Relaxed structures: P63/mmc WS2(0001) on Pmn21 Cu2HgSiSe4(110)

8 cells of WS2(0001) on 1 of Cu2HgSiSe4(110), with [11-20] along [001]; the film is strained by +3.8% and −4.5% in the plane and +1.0% along its normal. The learned potential PET-MAD placed the film on the substrate, for up to three pairs of terminations. DFT then relaxed up to 6 Å on each side of the interface, with the rest of the substrate held and the rest of the film rigid, and the same atoms of each slab alone.

The interface (20 Cu, 10 Hg, 64 S, 40 Se, 10 Si and 32 W atoms), relaxed in r2SCAN+rVV10:
176
Lattice="6.5741 0 0 0 10.4835 0 0 0 64" pbc="T T F"
Se 3.847 9.753 7.365
Se 0.986 1.954 7.881
Hg 6.305 10.172 8.021
Cu 3.158 1.23 8.453
Se 4.077 6.257 8.469
Si 3.347 8.302 9.07
Se 1.033 8.156 9.153
Cu 6.24 6.205 9.262
Se 4.399 2.766 9.704
Si 0.102 2.546 9.895
Se 1.03 4.6 10.255
Cu 3.456 4.909 10.306
Cu 0.017 9.26 11.036
Se 4.19 9.034 11.102
Hg 3.308 1.071 11.507
Se 0.636 1.053 11.565
Se 3.908 5.485 12.566
Hg 6.564 5.491 12.558
Cu 3.294 7.769 12.951
Se 0.908 8.002 12.977
Cu 0.007 1.874 13.722
Se 4.195 1.938 13.948
Si 3.34 4.045 14.267
Se 1.048 3.906 14.432
Se 4.335 8.804 14.837
Si 0.053 8.665 15.002
Se 0.908 0.288 15.321
Cu 3.294 0.352 15.547
Se 4.195 4.708 16.292
Cu 0.007 4.941 16.318
Se 0.621 7.225 16.703
Hg 3.277 7.219 16.711
Se 3.908 1.11 17.736
Hg 6.564 1.117 17.727
Cu 3.294 3.394 18.121
Se 0.908 3.627 18.147
Cu 0.007 7.983 18.892
Se 4.195 8.047 19.118
Si 3.34 10.154 19.437
Se 1.048 10.015 19.601
Se 4.335 4.43 20.007
Si 0.053 4.29 20.172
Se 0.908 6.397 20.49
Cu 3.294 6.461 20.716
Se 4.195 0.333 21.462
Cu 0.007 0.567 21.487
Hg 3.277 2.844 21.881
Se 0.621 2.851 21.873
Se 3.908 7.219 22.905
Hg 6.564 7.226 22.897
Cu 3.294 9.503 23.291
Se 0.908 9.736 23.316
Cu 0.007 3.609 24.061
Se 4.195 3.672 24.288
Si 3.34 5.779 24.606
Se 1.048 5.64 24.771
Se 4.335 0.055 25.176
Si 0.053 10.399 25.341
Se 0.908 2.022 25.66
Cu 3.294 2.086 25.886
Se 4.195 6.442 26.631
Cu 0.007 6.676 26.657
Se 0.643 8.937 27.012
Hg 3.271 8.924 26.982
Se 3.937 2.897 28.046
Hg 0.038 2.832 28.106
Se 0.919 5.378 28.439
Cu 3.317 5.191 28.563
Cu 0.157 9.516 29.272
Se 4.315 9.783 29.315
Si 3.416 1.368 29.685
Se 1.132 1.133 29.891
Cu 2.979 8.186 30.349
Si 0.083 6.103 30.455
Se 4.335 6.247 30.463
Cu 6.445 2.624 31.146
Se 0.799 8.141 31.093
Hg 3.091 4.221 31.595
Se 4.283 1.925 31.721
Se 0.594 4.615 32.107
S 6.342 0.86 34.941
S 4.699 3.487 34.946
S 3.05 6.1 34.943
S 1.409 8.722 34.943
S 4.692 8.72 34.941
S 3.044 0.856 34.951
S 1.416 3.466 34.969
S 6.328 6.113 34.959
W 1.408 1.697 36.526
W 4.694 1.704 36.507
W 3.055 4.327 36.518
W 6.341 4.329 36.515
W 1.406 6.948 36.513
W 4.691 6.948 36.519
W 3.051 9.566 36.514
W 6.338 9.566 36.508
S 3.057 0.857 38.082
S 6.331 0.856 38.078
S 1.409 3.481 38.085
S 4.699 3.479 38.078
S 3.047 6.103 38.081
S 6.338 6.104 38.084
S 1.405 8.723 38.078
S 4.696 8.725 38.079
S 1.409 0.188 41.26
S 4.696 0.188 41.26
S 3.053 2.809 41.26
S 6.34 2.809 41.26
S 1.409 5.43 41.26
S 4.696 5.43 41.26
S 3.053 8.051 41.26
S 6.34 8.051 41.26
W 1.409 1.961 42.827
W 4.696 1.961 42.827
W 3.053 4.582 42.827
W 6.34 4.582 42.827
W 1.409 7.203 42.827
W 4.696 7.203 42.827
W 3.053 9.824 42.827
W 6.34 9.824 42.827
S 1.408 0.19 44.394
S 4.695 0.19 44.394
S 3.051 2.811 44.394
S 6.338 2.811 44.394
S 1.408 5.432 44.394
S 4.695 5.432 44.394
S 3.051 8.053 44.394
S 6.338 8.053 44.394
S 1.408 1.959 47.532
S 4.695 1.959 47.532
S 3.052 4.58 47.532
S 6.339 4.58 47.532
S 1.408 7.2 47.532
S 4.695 7.2 47.532
S 3.052 9.821 47.532
S 6.339 9.821 47.532
W 1.408 0.186 49.098
W 4.695 0.186 49.098
W 3.051 2.807 49.098
W 6.339 2.807 49.098
W 1.408 5.428 49.098
W 4.695 5.428 49.098
W 3.051 8.049 49.098
W 6.339 8.049 49.098
S 1.409 1.958 50.664
S 4.696 1.958 50.664
S 3.052 4.578 50.664
S 6.34 4.578 50.664
S 1.409 7.199 50.664
S 4.696 7.199 50.664
S 3.052 9.82 50.664
S 6.34 9.82 50.664
S 1.412 0.122 53.717
S 4.699 0.122 53.717
S 3.056 2.743 53.717
S 6.343 2.743 53.717
S 1.412 5.364 53.717
S 4.699 5.364 53.717
S 3.056 7.985 53.717
S 6.343 7.985 53.717
W 1.412 1.895 55.283
W 4.699 1.895 55.283
W 3.055 4.516 55.283
W 6.343 4.516 55.283
W 1.412 7.137 55.283
W 4.699 7.137 55.283
W 3.055 9.758 55.283
W 6.343 9.758 55.283
S 1.412 0.127 56.85
S 4.699 0.127 56.85
S 3.056 2.748 56.85
S 6.343 2.748 56.85
S 1.412 5.369 56.85
S 4.699 5.369 56.85
S 3.056 7.989 56.85
S 6.343 7.989 56.85

The strained slab of P63/mmc WS2(0001) alone (64 S and 32 W atoms), relaxed in r2SCAN+rVV10:
96
Lattice="6.5741 0 0 0 10.4835 0 0 0 35.84" pbc="T T F"
S 3.068 0.837 6.944
S 6.355 0.837 6.944
S 1.424 3.458 6.944
S 4.711 3.457 6.944
S 3.067 6.079 6.944
S 6.355 6.079 6.944
S 1.424 8.699 6.944
S 4.711 8.699 6.944
W 1.424 1.682 8.51
W 4.711 1.682 8.51
W 3.067 4.303 8.51
W 6.355 4.303 8.51
W 1.424 6.924 8.51
W 4.711 6.924 8.51
W 3.067 9.545 8.51
W 6.354 9.545 8.51
S 3.067 0.837 10.073
S 6.355 0.837 10.073
S 1.424 3.458 10.073
S 4.711 3.458 10.073
S 3.067 6.079 10.073
S 6.354 6.079 10.073
S 1.424 8.7 10.073
S 4.711 8.7 10.073
S 1.425 0.088 13.186
S 4.712 0.088 13.186
S 3.068 2.709 13.186
S 6.356 2.709 13.186
S 1.425 5.33 13.186
S 4.712 5.33 13.186
S 3.068 7.951 13.186
S 6.356 7.951 13.186
W 1.425 1.861 14.752
W 4.712 1.861 14.752
W 3.069 4.482 14.752
W 6.356 4.482 14.752
W 1.425 7.103 14.752
W 4.712 7.103 14.752
W 3.069 9.724 14.752
W 6.356 9.724 14.752
S 1.424 0.09 16.32
S 4.711 0.09 16.32
S 3.067 2.711 16.32
S 6.354 2.711 16.32
S 1.424 5.332 16.32
S 4.711 5.332 16.32
S 3.067 7.953 16.32
S 6.354 7.953 16.32
S 1.424 1.859 19.458
S 4.711 1.859 19.458
S 3.068 4.48 19.458
S 6.355 4.48 19.458
S 1.424 7.101 19.458
S 4.711 7.101 19.458
S 3.068 9.722 19.458
S 6.355 9.722 19.458
W 1.424 0.087 21.024
W 4.711 0.087 21.024
W 3.067 2.708 21.024
W 6.355 2.708 21.024
W 1.424 5.328 21.024
W 4.711 5.328 21.024
W 3.067 7.949 21.024
W 6.355 7.949 21.024
S 1.425 1.858 22.589
S 4.712 1.858 22.589
S 3.068 4.479 22.589
S 6.356 4.479 22.589
S 1.425 7.099 22.589
S 4.712 7.099 22.589
S 3.068 9.72 22.589
S 6.356 9.72 22.589
S 1.428 0.022 25.642
S 4.716 0.022 25.642
S 3.072 2.643 25.642
S 6.359 2.643 25.642
S 1.428 5.264 25.642
S 4.716 5.264 25.642
S 3.072 7.885 25.642
S 6.359 7.885 25.642
W 1.428 1.796 27.209
W 4.715 1.796 27.209
W 3.071 4.417 27.209
W 6.359 4.417 27.209
W 1.428 7.037 27.209
W 4.715 7.037 27.209
W 3.071 9.658 27.209
W 6.359 9.658 27.209
S 1.428 0.027 28.776
S 4.715 0.027 28.776
S 3.072 2.648 28.776
S 6.359 2.648 28.776
S 1.428 5.269 28.776
S 4.715 5.269 28.776
S 3.072 7.89 28.776
S 6.359 7.89 28.776
